Relaxed structures: Sr0.5Ca0.5TiO3/Ba0.5Pb0.5Zr0.25Ti0.75O3 on GdScO3(001)

Each layer is strained to the substrate's lattice, and an alloy is one ordered cell. In a superlattice, the layers' middles were held while the interfaces relaxed.

Bulk Sr0.5Ca0.5TiO3, strained in its (001) plane, started from a⁻a⁻c⁺ tilts (Sr0.5Ca0.5TiO3), relaxed in r2SCAN:
{"group": "P2_1/m", "cell": {"a": 5.601, "b": 7.613, "c": 5.601, "beta": 90.0}, "sites": [["Ca", "2e", 0.0006, 0.25, 0.521], ["O", "2e", 0.0484, 0.75, 0.0345], ["O", "2e", 0.4388, 0.75, 0.4822], ["O", "4f", 0.2286, 0.0393, 0.2718], ["O", "4f", 0.2665, 0.0163, 0.7668], ["Sr", "2e", 0.4973, 0.25, 0.011], ["Ti", "2a", 0, 0, 0], ["Ti", "2d", 0.5, 0, 0.5]]}

Bulk Sr0.5Ca0.5TiO3, strained in its (001) plane, started from a⁻a⁻c⁻ tilts (Sr0.5Ca0.5TiO3), relaxed in r2SCAN:
{"group": "P2/c", "cell": {"a": 5.601, "b": 5.601, "c": 7.606, "beta": 90.0}, "sites": [["Ca", "2e", 0, 0.006, 0.25], ["O", "2e", 0, 0.4324, 0.75], ["O", "2f", 0.5, 0.0548, 0.75], ["O", "4g", 0.2469, 0.2474, 0.0318], ["O", "4g", 0.2472, 0.2476, 0.4682], ["Sr", "2f", 0.5, 0.4981, 0.25], ["Ti", "2c", 0, 0.5, 0], ["Ti", "2d", 0.5, 0, 0]]}

Bulk Ba0.5Pb0.5Zr0.25Ti0.75O3, strained in its (001) plane, started from a⁻a⁻c⁻ tilts (Ba0.5Pb0.5Zr0.25Ti0.75O3), relaxed in r2SCAN:
{"group": "P-1", "cell": {"a": 5.601, "b": 5.601, "c": 8.14, "alpha": 90.01, "beta": 90.03, "gamma": 90.0}, "sites": [["Ba", "2i", 0.4979, 0.9996, 0.2545], ["O", "2i", 0.0033, 0.9988, 0.7403], ["O", "2i", 0.2435, 0.7262, 0.0018], ["O", "2i", 0.245, 0.255, 0.499], ["O", "2i", 0.2508, 0.7507, 0.4986], ["O", "2i", 0.2746, 0.2427, 0.0008], ["O", "2i", 0.4905, 0.5006, 0.7451], ["Pb", "2i", 0.0132, 0.5009, 0.7389], ["Ti", "1b", 0, 0, 0.5], ["Ti", "1e", 0.5, 0.5, 0], ["Ti", "1h", 0.5, 0.5, 0.5], ["Zr", "1a", 0, 0, 0]]}

A superlattice of the two layers (5 Ba, 6 Ca, 72 O, 6 Pb, 7 Sr, 21 Ti and 3 Zr atoms), relaxed in r2SCAN:
120
Lattice="5.601 0 0 0 5.601 0 0.0098 -0.0024 47.1258" pbc="T T T"
Zr 5.586 0.04 0.05
O 4.387 3.945 0.193
Ba 2.785 0.004 2.117
O 2.839 2.753 2.106
O 0.053 5.584 2.144
Pb 5.367 2.906 2.162
O 4.267 4.155 4.041
Ti 5.546 0.058 4.098
O 1.445 1.363 4.139
O 4.253 1.372 4.101
Ti 2.662 2.81 4.081
O 1.443 4.166 4.105
Pb 5.397 2.882 6.043
O 5.579 5.511 6.04
Ba 2.771 0.008 6.092
O 2.922 2.812 6.085
Zr 0.004 -0.001 8.14
O 4.066 1.358 8.146
O 1.367 1.533 8.125
Ti 2.804 2.8 8.14
O 1.542 4.242 8.133
O 4.242 4.066 8.155
O 2.752 2.796 10.215
Ba 2.817 5.597 10.211
O 0.023 0.007 10.254
Pb 0.078 2.793 10.265
O 1.41 1.395 12.222
O 4.234 1.427 12.202
Ti 2.806 2.799 12.21
O 1.378 4.171 12.217
O 4.202 4.203 12.197
Ti 0.005 5.6 12.21
Ba 2.795 0.001 14.208
O 2.86 2.803 14.204
Pb 5.534 2.805 14.154
O 5.589 5.591 14.165
O 1.352 1.547 16.243
Ti 2.829 2.791 16.237
O 4.057 1.361 16.27
O 4.212 4.09 16.296
O 1.527 4.232 16.279
Zr 0.016 5.593 16.3
O 0.04 0.076 18.401
Pb 0.257 2.741 18.397
O 2.675 2.763 18.37
Ba 2.854 5.582 18.359
Ti 2.976 2.795 20.341
O 4.162 4.203 20.301
O 4.147 1.379 20.392
O 1.365 4.206 20.378
Ti 0.1 5.581 20.397
O 1.364 1.384 20.453
Pb 0.268 2.798 22.318
O 2.777 2.892 22.325
O 5.488 5.51 22.32
Sr 2.918 5.588 22.31
O 1.469 1.277 24.081
Ti 0.131 0.007 24.27
O 4.242 1.448 24.338
Ti 2.954 2.798 24.284
O 1.288 4.113 24.308
O 4.113 4.232 24.458
Sr 2.84 0.029 26.167
O 0.183 0.164 26.191
O 2.532 2.633 26.177
Ca 0.157 2.842 26.152
O 4.366 3.982 27.782
O 4.056 1.214 28.04
Ti 0.007 0.149 28.107
Ti 2.882 2.92 28.073
O 1.568 4.301 28.157
O 1.204 1.534 28.378
Sr 2.789 0.096 30.002
O 3.139 2.895 29.997
Ca 0.028 2.973 30.003
O 5.354 5.364 29.996
O 1.29 1.52 31.601
O 1.503 4.292 31.776
Ti 2.81 2.798 31.9
Ti 0.01 5.599 31.9
O 4.118 1.304 32.024
O 4.331 4.076 32.199
O 0.281 0.191 33.803
Ca 0.007 2.681 33.803
O 2.468 2.698 33.803
Sr 2.825 5.537 33.803
O 4.331 4.076 35.407
O 4.118 1.304 35.582
Ti 2.81 2.798 35.707
Ti 0.01 5.599 35.707
O 1.503 4.292 35.831
O 1.29 1.52 36.006
Sr 2.795 0.059 37.61
Ca 0.013 2.916 37.61
O 3.153 2.898 37.61
O 5.34 5.405 37.61
O 1.241 1.509 39.179
O 1.479 4.3 39.41
Ti 0.099 0.054 39.48
Ti 2.92 2.821 39.524
O 4.085 1.295 39.602
O 4.302 4.045 39.818
O 0.267 0.256 41.39
O 2.475 2.633 41.395
Ca 0.035 2.69 41.375
Sr 2.818 5.56 41.392
O 4.4 4.066 42.964
O 4.111 1.269 43.25
Ti 2.661 2.802 43.313
O 1.576 4.339 43.316
Ti 5.492 5.557 43.256
O 1.277 1.598 43.619
O 5.438 5.32 45.148
Sr 2.746 0.065 45.18
Ca 5.464 2.887 45.172
O 3.097 2.974 45.203
O 1.294 1.632 46.863
O 3.988 1.26 47.118
Ti 2.788 2.841 47.115
O 1.67 4.352 47.117
